Relaxed point defects in CuGa5Se8 (C2)

Each is one defect in a periodic cell, named by the atoms that it adds and removes. Nearby atoms may have rearranged, and its site needn't be the most stable one. Unless it was free, the lattice is the bulk crystal's, which may come from another functional.

One Se vacancy (Cu4Ga20Se31, charge +2), loosely relaxed in r2SCAN:
55
Lattice="-7.8265 0 7.8003 7.8243 0 7.8528 -7.8254 10.9557 -0.0262" pbc="T T T"
Cu -3.838 5.378 0.073
Ga -2.48 3.276 1.818
Se -3.785 6.916 1.938
Ga -5.802 8.191 1.888
Se -5.841 4.084 3.807
Se -9.701 9.493 3.848
Ga -3.864 0.013 3.961
Se -2.01 4.098 3.992
Ga -3.97 5.691 3.973
Se -5.756 9.432 4.068
Ga -7.745 10.569 4.804
Se -0.207 1.676 5.81
Se -7.798 6.907 5.84
Se -3.837 1.461 5.895
Se 3.975 1.468 5.877
Ga -5.951 2.759 5.89
Ga 1.915 2.811 5.909
Se 0.057 6.919 5.873
Ga -9.967 8.105 5.916
Ga -2.044 8.235 5.924
Se -4.028 6.922 5.977
Se -9.715 4.001 7.522
Cu -7.841 10.941 7.519
Se -1.982 4.057 7.703
Se -13.675 9.514 7.706
Se -5.87 9.531 7.685
Ga -7.742 5.391 7.814
Ga 0.009 5.363 7.829
Ga -11.7 10.842 7.798
Ga -3.883 10.851 7.761
Se -5.832 3.987 7.945
Cu -3.918 5.461 7.869
Se -9.73 9.484 7.863
Se 1.99 4.018 7.96
Se -1.9 9.534 7.954
Se 0.095 1.352 9.621
Se -3.991 1.444 9.743
Ga -1.85 2.721 9.685
Se -7.884 6.958 9.716
Ga -5.751 8.247 9.719
Se 3.82 1.415 9.782
Se -3.771 6.937 9.757
Se -0.081 6.933 9.755
Se -5.881 4.036 11.575
Se -9.734 9.527 11.615
Ga -3.861 0.019 11.713
Ga 0.029 0.124 11.658
Ga -7.808 5.523 11.683
Ga -0.019 5.471 11.714
Ga -3.93 5.584 11.705
Se -1.98 4.04 11.783
Se -5.853 9.542 11.815
Se -0.14 1.486 13.617
Se -4.102 6.799 13.753
Cu -7.795 10.692 15.103

One Se vacancy (Cu4Ga20Se31, charge -2), loosely relaxed in r2SCAN:
55
Lattice="-7.8265 0 7.8003 7.8243 0 7.8528 -7.8254 10.9557 -0.0262" pbc="T T T"
Se -3.774 6.916 1.905
Ga -5.754 8.255 1.919
Se 0.101 1.411 1.956
Ga -1.863 2.739 1.954
Se -5.836 4.062 3.803
Se -9.773 9.51 3.783
Ga 0.002 0.08 3.942
Ga -3.884 5.616 3.894
Se -1.949 4.065 4.027
Se -5.877 9.578 3.967
Ga 3.697 0.56 4.134
Se -7.794 6.88 5.834
Se -3.839 1.413 5.876
Se 0.099 1.402 5.909
Ga -5.946 2.745 5.89
Se -4.046 6.926 5.865
Se 0 6.958 5.871
Ga -9.906 8.192 5.863
Ga -2.123 8.355 5.884
Ga 2.489 1.894 6.159
Ga 3.668 0.204 7.717
Se -9.813 4.018 7.724
Se -1.935 4.07 7.678
Ga 0.152 5.246 7.709
Se -13.77 9.528 7.697
Se -5.946 9.467 7.747
Se 2.116 3.88 7.806
Ga -7.818 5.335 7.805
Cu -3.868 5.512 7.798
Ga -11.754 10.821 7.788
Cu -7.881 10.905 7.785
Cu 7.752 0.002 7.87
Se -5.808 4.051 7.889
Cu 3.896 5.458 7.861
Se -9.791 9.464 7.88
Se -2.13 9.713 7.851
Se -3.965 1.512 9.595
Se 0.119 1.418 9.723
Ga -1.857 2.739 9.654
Se 0.022 6.839 9.693
Se -7.867 6.894 9.75
Se -3.765 6.922 9.746
Ga -5.761 8.217 9.729
Se 3.848 1.482 9.904
Ga -0.069 0.138 11.723
Se -5.823 4.007 11.738
Ga -7.734 5.443 11.731
Ga -0.018 5.449 11.702
Ga -3.984 5.547 11.685
Se -9.951 9.773 11.667
Ga -3.924 10.941 11.742
Se -1.997 4.016 11.782
Se -5.932 9.539 11.822
Se -0.112 1.442 13.725
Se -4.036 6.86 13.692

One Se vacancy (Cu4Ga20Se31, charge +1, atomic moments summing to 0.7 μB), relaxed in r2SCAN:
55
Lattice="-7.8265 0 7.8003 7.8243 0 7.8528 -7.8254 10.9557 -0.0262" pbc="T T T"
Cu -3.772 5.262 0.118
Ga -2.777 3.532 1.742
Se -3.768 6.871 1.932
Ga -5.759 8.208 1.872
Se -5.824 4.104 3.818
Se -9.746 9.502 3.867
Ga -11.707 10.949 3.89
Se -2.013 4.085 3.959
Ga -3.934 5.696 4.01
Se -5.72 9.447 3.986
Ga -7.75 10.378 5.098
Se -0.214 1.677 5.791
Se -7.808 6.936 5.826
Se 3.97 1.449 5.857
Se -3.844 1.454 5.865
Ga -5.936 2.764 5.892
Ga 1.885 2.76 5.898
Se 0.054 6.917 5.857
Ga -10 8.131 5.899
Ga -2.033 8.258 5.92
Se -4.021 6.956 5.991
Se -9.615 3.915 7.469
Cu -0.027 0.008 7.608
Se -1.977 4.081 7.7
Se -13.662 9.507 7.67
Se -5.867 9.54 7.71
Ga -7.735 5.388 7.781
Ga 0.024 5.372 7.818
Ga -11.705 10.859 7.781
Ga -3.876 10.865 7.777
Se -5.802 4.014 7.928
Se 1.987 3.995 7.941
Cu -3.895 5.494 7.88
Se -9.75 9.49 7.878
Se -1.889 9.539 7.956
Se 0.093 1.384 9.646
Se -3.983 1.459 9.727
Ga -1.855 2.742 9.674
Se -7.879 6.935 9.704
Se -0.047 6.942 9.742
Ga -5.761 8.244 9.733
Se 3.805 1.416 9.762
Se -3.774 6.94 9.786
Se -5.872 4.03 11.58
Se -9.718 9.536 11.603
Ga -3.863 0.003 11.679
Ga 0.025 0.126 11.665
Ga -7.82 5.495 11.677
Ga -0.007 5.49 11.712
Ga -3.934 5.575 11.728
Se -1.97 4.05 11.771
Se -5.89 9.538 11.819
Se -0.127 1.493 13.622
Se -4.083 6.739 13.814
Cu -7.788 10.686 15.093

One Se vacancy (Cu4Ga20Se31, charge -3, atomic moments summing to 0.7 μB), relaxed in r2SCAN:
55
Lattice="-7.8265 0 7.8003 7.8243 0 7.8528 -7.8254 10.9557 -0.0262" pbc="T T T"
Cu -3.939 5.501 0.009
Se 0.096 1.42 1.936
Ga -1.899 2.711 1.933
Se -3.819 6.94 1.926
Ga -5.806 8.28 1.948
Se -5.85 4.055 3.807
Se -9.748 9.547 3.78
Ga -3.892 0.037 3.87
Ga 0.041 0.113 3.945
Ga -3.904 5.614 3.898
Se -1.978 4.058 3.999
Se -5.897 9.561 3.984
Ga 3.943 0.412 4.396
Se -7.791 6.875 5.838
Se -3.87 1.417 5.875
Se 0.029 1.451 5.9
Ga -5.975 2.723 5.885
Se -3.997 6.919 5.874
Se 0.038 6.915 5.892
Ga -9.884 8.224 5.851
Ga -2.028 8.312 5.859
Ga 2.373 2.282 6.167
Ga 3.709 0.249 7.415
Se -9.836 4.03 7.722
Se -1.965 4.041 7.711
Se -13.766 9.521 7.7
Se -5.95 9.495 7.685
Ga -7.831 5.334 7.801
Ga 0.058 5.317 7.797
Cu -3.9 5.477 7.8
Se -2.108 9.665 7.813
Ga -11.761 10.842 7.816
Cu -7.868 10.941 7.767
Cu -0.075 10.932 7.837
Se -5.837 4.022 7.891
Se -9.786 9.483 7.869
Se 2.018 4.02 7.983
Se -3.957 1.408 9.707
Se 0.121 1.408 9.743
Ga -1.901 2.673 9.671
Se -7.843 6.89 9.728
Se -3.786 6.895 9.74
Se -0.076 6.901 9.745
Ga -5.75 8.254 9.663
Se 3.852 1.443 9.799
Se -9.744 9.527 11.559
Ga -0.029 0.061 11.711
Ga -7.752 5.429 11.723
Ga -0.038 5.447 11.704
Ga -3.974 5.539 11.699
Se -5.82 3.98 11.809
Se -2.007 4.002 11.787
Se -5.859 9.537 11.785
Se -0.132 1.401 13.701
Se -4.014 6.878 13.685

One Ga vacancy (Cu4Ga19Se32, charge -3), relaxed in r2SCAN:
55
Lattice="-7.8265 0 7.8003 7.8243 0 7.8528 -7.8254 10.9557 -0.0262" pbc="T T T"
Cu -0.013 0.005 0.013
Se 0.053 1.462 1.92
Se -3.798 6.896 1.934
Ga -5.769 8.198 1.896
Ga -1.909 2.867 2.007
Se -5.864 4.067 3.79
Se -9.763 9.561 3.81
Ga -0.005 0.181 3.908
Ga -7.824 5.484 3.885
Ga -3.826 5.529 3.912
Se -2.001 4.049 4.034
Se -5.897 9.558 3.972
Ga 1.904 2.863 5.806
Se 0.019 6.865 5.84
Se -3.873 1.419 5.865
Se 3.973 1.423 5.917
Se -0.062 1.461 5.895
Ga -5.968 2.768 5.876
Se -7.784 6.906 5.851
Se -4.058 6.914 5.857
Ga -9.885 8.194 5.88
Ga -1.981 8.108 5.965
Se -9.796 4.052 7.71
Se -1.99 4.057 7.741
Ga 0.001 5.429 7.714
Se -13.735 9.514 7.696
Se -5.892 9.512 7.703
Cu 0.008 0.002 7.805
Cu -3.925 5.507 7.813
Ga -11.736 10.813 7.786
Ga -3.914 10.815 7.813
Se -5.848 4.036 7.883
Se 1.965 4.043 7.906
Ga -7.827 5.427 7.908
Se -9.743 9.501 7.882
Se -1.937 9.506 7.923
Ga -1.853 2.781 9.741
Ga -5.845 8.109 9.656
Se -3.945 1.425 9.75
Se 0.1 1.414 9.752
Se 3.846 1.429 9.754
Se -7.844 6.86 9.782
Se -3.771 6.916 9.764
Se -0.043 6.907 9.77
Se -5.821 4.05 11.582
Ga -3.891 0.001 11.748
Ga 3.877 -0.001 11.723
Ga 0.003 0.093 11.734
Ga -3.999 5.53 11.711
Se -9.761 9.514 11.657
Se -1.959 4.066 11.837
Se -5.895 9.5 11.776
Se -0.105 1.411 13.716
Se -4.038 6.897 13.689
Cu -3.917 5.48 15.638

One interstitial Se atom (Cu4Ga20Se33, charge -2), loosely relaxed in r2SCAN:
57
Lattice="-7.8265 0 7.8003 7.8243 0 7.8528 -7.8254 10.9557 -0.0262" pbc="T T T"
Ga -5.905 8.313 1.793
Se -0.071 1.473 1.857
Ga -2.039 2.765 1.899
Se -3.88 7.014 1.854
Se -9.802 9.513 3.707
Ga -0.062 0.105 3.812
Se -5.823 4.112 3.771
Ga -3.927 5.699 3.838
Ga -0.005 5.459 3.903
Ga -7.747 5.594 3.887
Se -6.27 9.322 3.932
Se -2.045 4.104 3.972
Ga -3.875 10.452 4.702
Se -3.846 1.409 5.782
Se -0.123 1.449 5.798
Ga -5.952 2.716 5.834
Se -3.999 6.958 5.84
Ga -9.814 8.172 5.779
Ga -1.988 8.283 5.786
Se 0.028 6.84 5.892
Se -7.712 6.91 5.917
Ga 1.872 2.756 5.962
Se 4.006 1.744 6.308
Se -13.926 9.326 7.419
Ga -11.826 10.579 7.44
Cu -0.028 0.025 7.734
Se -2.066 3.968 7.723
Se -9.885 4.07 7.692
Cu -3.957 5.481 7.747
Se -5.939 9.524 7.677
Ga -7.837 5.281 7.823
Ga -0.104 5.322 7.829
Se -9.756 9.485 7.765
Se -1.979 9.556 7.836
Se -5.828 3.968 7.855
Se 1.913 4.105 7.928
Ga -3.987 10.905 7.852
Se -4.921 0.641 9.313
Se 0.201 1.436 9.673
Se -7.887 6.89 9.712
Se -3.832 6.901 9.674
Se -0.137 6.905 9.71
Ga -5.811 8.224 9.683
Ga -1.73 2.825 9.78
Se 3.725 1.447 9.855
Se -3.537 1.699 10.838
Se -9.468 9.331 11.433
Ga 0.011 0.083 11.635
Se -5.851 4.045 11.616
Ga -3.906 5.599 11.667
Ga -3.93 10.905 11.692
Se -5.886 9.504 11.77
Se -1.867 4.199 11.858
Se -0.131 1.437 13.606
Se -4.015 6.913 13.642
Cu -0.041 0.027 15.558
Cu -3.972 5.543 15.623

One interstitial Se atom (Cu4Ga20Se33, charge -1, atomic moments summing to 0.6 μB), loosely relaxed in r2SCAN:
57
Lattice="-7.8265 0 7.8003 7.8243 0 7.8528 -7.8254 10.9557 -0.0262" pbc="T T T"
Ga -5.843 8.293 1.823
Se -0.114 1.459 1.902
Ga -2.067 2.769 1.914
Se -3.84 6.984 1.882
Se -9.738 9.484 3.716
Se -5.826 4.092 3.783
Ga -0.038 0.112 3.869
Ga -0.051 5.46 3.918
Ga -7.74 5.575 3.913
Ga -3.939 5.682 3.869
Se -2.069 4.083 4.001
Se -6.024 9.486 3.954
Ga -3.848 10.821 4.243
Se -3.82 1.395 5.719
Ga -9.809 8.167 5.794
Se -0.137 1.436 5.854
Ga -5.925 2.712 5.861
Se -7.7 6.929 5.912
Se -4.038 6.945 5.874
Se 0.019 6.874 5.885
Ga -2.035 8.234 5.884
Ga 1.856 2.741 5.958
Se 3.964 1.508 6.157
Se -13.909 9.287 7.437
Ga -11.8 10.558 7.363
Se -9.895 4.035 7.686
Se -2.019 4.004 7.724
Se -5.946 9.483 7.699
Cu -7.854 10.944 7.733
Ga -7.857 5.288 7.807
Ga -0.047 5.349 7.839
Cu -3.942 5.464 7.775
Se -9.762 9.464 7.797
Se -5.84 3.998 7.872
Se 1.956 4.073 7.933
Se -1.963 9.526 7.899
Ga -3.983 10.822 7.895
Se -5.056 0.732 9.079
Se 0.191 1.39 9.707
Se -7.925 6.888 9.727
Se -3.827 6.887 9.703
Ga -5.829 8.172 9.694
Se 3.702 1.425 9.806
Ga -1.654 2.861 9.775
Se -0.084 6.925 9.758
Se -3.696 1.882 10.593
Se -5.89 4.065 11.647
Se -9.639 9.457 11.566
Ga 0.03 0.086 11.701
Ga -3.914 5.593 11.694
Ga -3.92 10.864 11.651
Se -5.91 9.469 11.775
Se -1.87 4.177 11.874
Se -0.107 1.43 13.662
Se -4.006 6.906 13.667
Cu -0.01 -0.001 15.596
Cu -3.952 5.529 15.636

One interstitial Cu atom (Cu5Ga20Se32, charge +1), relaxed in r2SCAN:
57
Lattice="-7.8265 0 7.8003 7.8243 0 7.8528 -7.8254 10.9557 -0.0262" pbc="T T T"
Se 0.021 1.3 1.863
Ga -1.9 2.749 1.892
Se -3.773 6.885 1.881
Ga -5.758 8.188 1.865
Se -5.846 4.035 3.753
Se -9.762 9.5 3.762
Ga 0.006 0.067 3.932
Ga -0.041 5.482 3.891
Ga -3.914 5.588 3.865
Ga -3.915 10.909 3.911
Se -1.98 4.019 3.994
Se -5.888 9.494 3.973
Se -3.861 1.412 5.839
Ga -5.974 2.683 5.814
Se -7.779 6.901 5.832
Se -4.049 6.902 5.837
Se -0.156 1.417 5.867
Se 3.964 1.412 5.884
Se 0.055 6.907 5.86
Ga -9.892 8.199 5.859
Ga -2.059 8.196 5.864
Ga 1.849 2.677 5.956
Se -9.816 4.004 7.667
Se -1.976 4.017 7.689
Se -13.733 9.476 7.655
Se -5.913 9.502 7.683
Ga -11.745 10.77 7.719
Se -5.801 4.104 7.768
Ga 0.013 5.336 7.801
Ga -7.867 5.357 7.772
Cu -3.823 5.519 7.772
Ga -3.91 10.788 7.795
Cu -7.836 10.942 7.762
Se 1.995 4.013 7.925
Se -9.749 9.484 7.868
Se -1.93 9.462 7.882
Se -3.905 1.377 9.725
Se 0.127 1.404 9.719
Cu -5.922 2.734 9.71
Ga -1.81 2.769 9.715
Se -7.87 6.898 9.711
Se -3.781 6.906 9.707
Se -0.048 6.901 9.736
Ga -5.764 8.217 9.691
Se 3.845 1.411 9.751
Se -9.761 9.509 11.574
Ga -0.001 0.1 11.699
Se -5.846 4.085 11.692
Ga 0.009 5.464 11.711
Ga -3.857 5.624 11.692
Ga -3.918 10.921 11.692
Se -1.968 4.033 11.822
Se -5.896 9.5 11.798
Se -0.154 1.421 13.677
Se -4.047 6.887 13.687
Cu -7.829 10.886 15.491
Cu -3.91 5.458 15.611

One interstitial Ga atom (Cu4Ga21Se32, charge +3), loosely relaxed in r2SCAN:
57
Lattice="-7.8265 0 7.8003 7.8243 0 7.8528 -7.8254 10.9557 -0.0262" pbc="T T T"
Se 0.192 1.512 1.899
Ga -1.798 2.82 1.914
Se -3.738 6.93 1.905
Ga -5.603 8.373 1.918
Se -5.806 4.083 3.787
Ga -3.96 0.091 3.894
Ga 0.187 0.263 3.887
Ga -3.867 5.628 3.887
Se -9.702 9.632 3.911
Se -1.928 4.085 4.025
Ga -7.791 5.447 3.988
Se -5.823 9.575 4.032
Ga -2.009 8.156 5.796
Se -3.797 1.486 5.859
Se -0.082 1.464 5.902
Se 4.031 1.486 5.91
Ga -5.917 2.777 5.891
Ga 1.903 2.774 5.929
Se -7.715 6.942 5.884
Se 0.115 6.943 5.874
Se -4.034 6.963 5.863
Ga -9.843 8.135 6.02
Se -1.972 4.036 7.718
Se -9.777 4.085 7.7
Ga 0.021 5.289 7.706
Cu -3.878 5.457 7.684
Se -13.644 9.534 7.661
Se -5.845 9.526 7.677
Cu 0.08 0.036 7.822
Cu -7.609 0.117 7.789
Ga -7.768 5.354 7.822
Cu -11.703 5.516 7.781
Se -1.826 9.656 7.787
Ga -11.665 10.879 7.783
Ga -3.963 10.948 7.826
Se -5.786 4.036 7.92
Se 2.034 4.062 7.94
Se -9.677 9.56 7.906
Se 0.201 1.462 9.743
Ga -1.799 2.736 9.722
Se -3.875 6.804 9.715
Se -7.833 6.949 9.739
Ga -5.823 8.347 9.735
Ga -1.969 8.258 9.741
Se -3.919 1.472 9.752
Se 3.907 1.502 9.78
Se 0.071 6.894 9.769
Se -5.785 4.066 11.614
Se -9.701 9.572 11.604
Ga -3.842 0.047 11.731
Ga 0.045 0.183 11.734
Ga -7.771 5.492 11.696
Se -1.922 4.034 11.851
Ga -3.842 5.536 11.86
Se -5.854 9.55 11.852
Se -0.087 1.481 13.717
Se -4.054 6.958 13.721

One interstitial Ga atom (Cu4Ga21Se32, charge +1), loosely relaxed in r2SCAN:
57
Lattice="-7.8265 0 7.8003 7.8243 0 7.8528 -7.8254 10.9557 -0.0262" pbc="T T T"
Se 0.117 1.461 1.879
Ga -1.882 2.751 1.922
Se -3.762 6.885 1.921
Ga -5.728 8.209 1.918
Ga -0.012 0.049 3.752
Se -5.888 4.084 3.76
Se -9.807 9.536 3.788
Ga -7.833 5.531 3.895
Ga -0.026 5.47 3.918
Ga -3.913 5.59 3.906
Ga 3.868 0 3.986
Se -5.913 9.495 4.005
Se -1.981 4.012 4.054
Se 0.2 1.263 5.824
Se -4.09 1.363 5.789
Ga -6.124 2.786 5.832
Se 4.046 1.457 5.928
Ga 2.005 2.844 5.89
Se -7.789 6.946 5.877
Se -4.083 6.922 5.863
Se 0.036 6.945 5.861
Ga -9.909 8.205 5.886
Ga -2.092 8.221 5.897
Ga -1.809 1.671 7.278
Se -9.85 4.046 7.721
Se -13.728 9.53 7.731
Se -5.895 9.492 7.734
Ga -7.866 5.359 7.804
Cu -4.061 5.541 7.795
Ga 0.059 5.456 7.835
Cu 3.887 5.496 7.832
Ga -3.909 10.816 7.819
Cu -0.024 10.947 7.81
Se -5.894 4.013 7.872
Se 1.971 4.036 7.945
Se -2.009 4.239 7.923
Se -9.769 9.441 7.921
Se -1.93 9.489 7.915
Ga -11.745 10.834 7.855
Cu -7.82 10.889 7.932
Se 3.835 1.45 9.746
Se -7.901 6.902 9.745
Se -3.803 6.922 9.736
Ga -5.797 8.196 9.737
Se -4.027 1.46 9.846
Se 0.115 1.467 9.818
Se -0.036 6.975 9.78
Ga -1.903 2.781 9.908
Se -5.841 4.08 11.594
Se -9.811 9.523 11.6
Ga -3.997 10.919 11.637
Ga -3.935 5.657 11.735
Ga -0.042 0.087 11.764
Se -5.942 9.488 11.824
Se -1.993 4.114 11.944
Se -0.234 1.416 13.719
Se -4.091 6.94 13.722

One interstitial Ga atom (Cu4Ga21Se32, charge +2, atomic moments summing to 0.7 μB), relaxed in r2SCAN:
57
Lattice="-7.8265 0 7.8003 7.8243 0 7.8528 -7.8254 10.9557 -0.0262" pbc="T T T"
Se 0.186 1.511 1.901
Ga -1.824 2.794 1.903
Se -3.681 6.933 1.902
Ga -5.58 8.339 1.9
Se -5.799 4.082 3.807
Ga 0.183 0.242 3.887
Ga -3.856 5.626 3.878
Se -9.719 9.687 3.911
Ga -3.957 0.133 3.966
Se -1.926 4.074 4.01
Ga -7.777 5.456 3.969
Se -5.819 9.562 4.006
Ga -1.986 8.16 5.8
Se -0.055 1.47 5.89
Se 4.054 1.487 5.906
Se -3.81 1.564 5.924
Ga -5.935 2.799 5.927
Ga 1.936 2.763 5.924
Se -7.73 6.947 5.875
Se 0.117 6.916 5.887
Se -4.015 6.963 5.853
Ga -9.842 8.18 5.977
Se -1.983 4.013 7.703
Se -9.797 4.059 7.686
Ga 0.038 5.243 7.723
Cu -3.869 5.468 7.687
Se -13.644 9.54 7.66
Se -5.851 9.532 7.684
Cu 0.072 0.044 7.818
Cu -7.639 0.101 7.798
Ga -7.807 5.364 7.825
Cu -11.695 5.527 7.776
Se -1.843 9.653 7.783
Ga -11.678 10.898 7.79
Ga -3.96 10.949 7.832
Se 2.063 4.044 7.925
Se -5.807 4.08 7.931
Se -9.689 9.571 7.896
Se 0.193 1.466 9.744
Ga -1.809 2.735 9.72
Se -3.95 6.809 9.708
Se 0.167 6.828 9.722
Se -7.896 6.954 9.741
Ga -5.873 8.349 9.745
Se -3.916 1.463 9.777
Se 3.886 1.495 9.79
Ga -1.935 8.2 9.773
Se -5.785 4.068 11.613
Se -9.67 9.551 11.591
Ga 0.053 0.177 11.736
Ga -7.773 5.496 11.695
Ga -3.818 0.017 11.752
Se -1.923 4.055 11.835
Ga -3.854 5.553 11.835
Se -5.858 9.566 11.85
Se -0.089 1.478 13.716
Se -4.042 6.966 13.709

Se in place of one Cu atom (Cu3Ga20Se33, charge +3), relaxed in r2SCAN:
56
Lattice="-7.8265 0 7.8003 7.8243 0 7.8528 -7.8254 10.9557 -0.0262" pbc="T T T"
Se -0.043 0.104 0.041
Ga -1.959 2.853 1.904
Se -3.741 6.869 1.911
Ga -5.739 8.135 1.921
Se 0.17 1.609 2.099
Se -5.869 4.041 3.783
Se -9.762 9.517 3.764
Ga -3.927 5.589 3.905
Ga 0.002 0.042 4.015
Se -1.99 4.041 4.03
Se -5.873 9.499 3.97
Se -7.756 6.927 5.849
Ga -2.065 8.11 5.816
Se -3.846 1.446 5.858
Se 3.968 1.441 5.877
Se -0.139 1.457 5.904
Ga -5.864 2.84 5.908
Ga 1.861 2.768 5.923
Se -4.075 6.878 5.904
Se 0.064 6.904 5.872
Ga -9.859 8.215 5.878
Se -9.807 4.028 7.648
Se -13.502 9.359 7.594
Se -1.988 4.032 7.709
Se -5.958 9.516 7.709
Ga 0.004 5.335 7.824
Ga -7.83 5.375 7.788
Cu -3.922 5.449 7.822
Ga -11.609 10.879 7.79
Ga -4.034 10.89 7.778
Cu -0.002 0.069 7.873
Se 1.996 4.026 7.94
Se -2.136 9.37 7.92
Se -9.692 9.497 7.894
Se -5.852 4.027 7.952
Se -3.966 1.439 9.742
Ga -1.868 2.784 9.733
Se -7.906 6.916 9.731
Se -3.808 6.913 9.717
Se -0.048 6.92 9.748
Ga -5.801 8.206 9.71
Se 3.856 1.443 9.768
Se 0.148 1.488 9.799
Ga -0.002 0.008 11.639
Se -5.852 4.055 11.617
Se -9.781 9.495 11.592
Ga 3.915 -0.001 11.74
Ga -7.835 5.473 11.695
Ga -0.016 5.493 11.738
Ga -3.934 5.637 11.732
Ga -11.742 10.951 11.686
Se -1.987 4.069 11.835
Se -5.88 9.506 11.826
Se -0.152 1.502 13.634
Se -4.051 6.939 13.752
Cu -3.896 5.459 15.63

Se in place of one Cu atom (Cu3Ga20Se33, charge +1), relaxed in r2SCAN:
56
Lattice="-7.8265 0 7.8003 7.8243 0 7.8528 -7.8254 10.9557 -0.0262" pbc="T T T"
Se -7.879 10.489 0.668
Ga -1.892 2.81 1.868
Se -3.704 6.889 1.912
Ga -5.701 8.148 1.95
Se 0.22 1.587 2.121
Se -5.853 4.064 3.736
Se -9.742 9.548 3.769
Ga -3.905 0.005 3.887
Ga -3.917 5.572 3.867
Ga 0.015 0.111 4.034
Se -1.975 4.028 3.994
Se -5.852 9.538 3.988
Se -3.863 1.484 5.825
Ga -6.014 2.77 5.828
Se -7.773 6.933 5.829
Se -4.044 6.872 5.847
Ga -2.072 8.175 5.772
Se 3.958 1.456 5.87
Ga 1.835 2.756 5.928
Se 0.053 6.923 5.852
Ga -9.888 8.214 5.852
Se -0.152 1.452 5.961
Se -9.798 4.05 7.652
Se -1.991 4.072 7.721
Se -13.559 9.408 7.666
Se -5.969 9.506 7.702
Ga -11.642 10.929 7.745
Ga -7.8 5.364 7.769
Ga 0.009 5.357 7.811
Cu -11.714 5.494 7.766
Cu -3.923 5.49 7.803
Cu -7.859 10.948 7.829
Ga -4.026 10.869 7.75
Se -5.829 4.035 7.856
Se 2.007 4.059 7.915
Se -2.266 9.239 7.942
Se -9.755 9.498 7.872
Se 3.892 1.435 9.743
Se -3.951 1.466 9.726
Se 0.141 1.466 9.708
Ga -1.829 2.784 9.726
Se -7.887 6.915 9.718
Se -3.827 6.891 9.749
Se -0.02 6.928 9.746
Ga -5.786 8.231 9.727
Se -5.864 4.038 11.618
Se -9.72 9.578 11.579
Ga -3.884 0.01 11.694
Ga 0.034 0.22 11.717
Ga -7.832 5.476 11.686
Ga -0.005 5.479 11.724
Ga -3.942 5.607 11.729
Se -1.994 4.077 11.827
Se -5.889 9.564 11.804
Se -0.162 1.536 13.622
Se -4.071 6.939 13.712

Se in place of one Ga atom (Cu4Ga19Se33, charge +1), relaxed in r2SCAN:
56
Lattice="-7.8265 0 7.8003 7.8243 0 7.8528 -7.8254 10.9557 -0.0262" pbc="T T T"
Cu 0.011 0.048 0.059
Ga -1.898 2.77 1.941
Se -3.729 6.85 1.875
Ga -5.69 8.189 1.87
Se 0.153 1.462 1.97
Se -10.032 9.346 3.67
Se -5.845 4.061 3.802
Ga -7.822 5.489 3.881
Ga -3.909 5.604 3.891
Se -1.969 4.058 4.029
Se -5.64 9.364 4.004
Se -0.02 0.186 4.051
Se -3.865 1.431 5.849
Se -7.815 6.929 5.845
Ga -9.972 8.19 5.832
Se 3.962 1.429 5.869
Ga -5.962 2.752 5.89
Ga 1.935 2.822 5.917
Se -4.022 6.904 5.882
Se 0.065 6.916 5.889
Ga -2.039 8.227 5.895
Se -0.177 1.644 5.999
Se -9.786 3.995 7.702
Se -1.983 4.048 7.744
Se -13.722 9.526 7.702
Se -5.914 9.544 7.703
Cu -0.006 0.078 7.791
Ga -7.824 5.36 7.783
Ga 0.012 5.372 7.837
Cu 3.927 5.412 7.827
Cu -3.917 5.479 7.81
Se -9.746 9.524 7.811
Ga -11.732 10.835 7.772
Ga -3.914 10.841 7.803
Se -5.849 4.018 7.92
Se -1.921 9.529 7.901
Se 1.985 4.019 7.972
Se -3.956 1.441 9.737
Se -7.884 6.919 9.718
Se -3.781 6.923 9.734
Ga -5.788 8.238 9.71
Se 0.127 1.437 9.774
Se 3.857 1.432 9.783
Ga -1.854 2.75 9.757
Se -0.017 6.936 9.763
Se -5.851 4.06 11.601
Se -9.71 9.514 11.595
Ga -7.825 5.499 11.705
Ga -3.917 5.61 11.724
Ga -11.672 10.932 11.657
Ga -4 10.917 11.729
Ga -0.007 0.118 11.76
Se -1.977 4.063 11.839
Se -5.958 9.5 11.826
Se -0.123 1.437 13.748
Se -4.109 6.851 13.735

Cu in place of one Se atom (Cu5Ga20Se31, charge +1), relaxed in r2SCAN:
56
Lattice="-7.8265 0 7.8003 7.8243 0 7.8528 -7.8254 10.9557 -0.0262" pbc="T T T"
Ga -1.522 2.604 1.866
Se -3.803 6.894 1.914
Ga -5.793 8.19 1.953
Ga 0.088 0.377 3.588
Se -9.705 9.623 3.721
Se -5.857 4.027 3.844
Ga -0.037 5.484 3.935
Ga -3.877 5.551 3.883
Se -1.932 3.991 3.968
Se -5.98 9.555 3.99
Ga -3.959 10.894 3.956
Se -0.134 1.404 5.777
Ga -9.855 8.266 5.812
Se -3.887 1.427 5.877
Se 3.946 1.433 5.901
Ga -5.993 2.692 5.902
Ga 1.819 2.717 5.938
Se -4.027 6.821 5.909
Se -7.753 6.904 5.87
Se 0.057 6.899 5.922
Ga -2.063 8.186 5.954
Se -2.029 3.977 7.73
Se -5.911 9.543 7.722
Cu -0.032 0.013 7.759
Se -9.842 4.018 7.752
Ga -0.03 5.307 7.845
Ga -7.898 5.361 7.813
Cu 3.87 5.496 7.815
Se -13.802 9.569 7.782
Ga -11.765 10.814 7.773
Ga -3.924 10.854 7.84
Se 1.974 4.002 7.939
Cu -3.931 5.417 7.876
Se -9.776 9.508 7.861
Se -5.969 3.87 8.029
Se -1.937 9.525 7.959
Cu -6.946 1.975 9.603
Se -3.821 6.903 9.729
Ga -5.798 8.235 9.723
Se -4.104 1.391 9.784
Se 0.023 1.395 9.752
Se 4.028 1.481 9.775
Ga -1.933 2.759 9.772
Se -7.9 6.923 9.752
Se -0.078 6.879 9.783
Se -5.888 4.041 11.634
Se -9.794 9.494 11.647
Ga 3.934 0.009 11.717
Ga -3.93 5.62 11.718
Ga -0.034 0.101 11.761
Ga -0.015 5.453 11.76
Se -5.886 9.55 11.82
Se -2.019 4.044 11.863
Se -0.201 1.465 13.733
Se -4.044 6.936 13.704
Cu -0.022 0.041 15.633
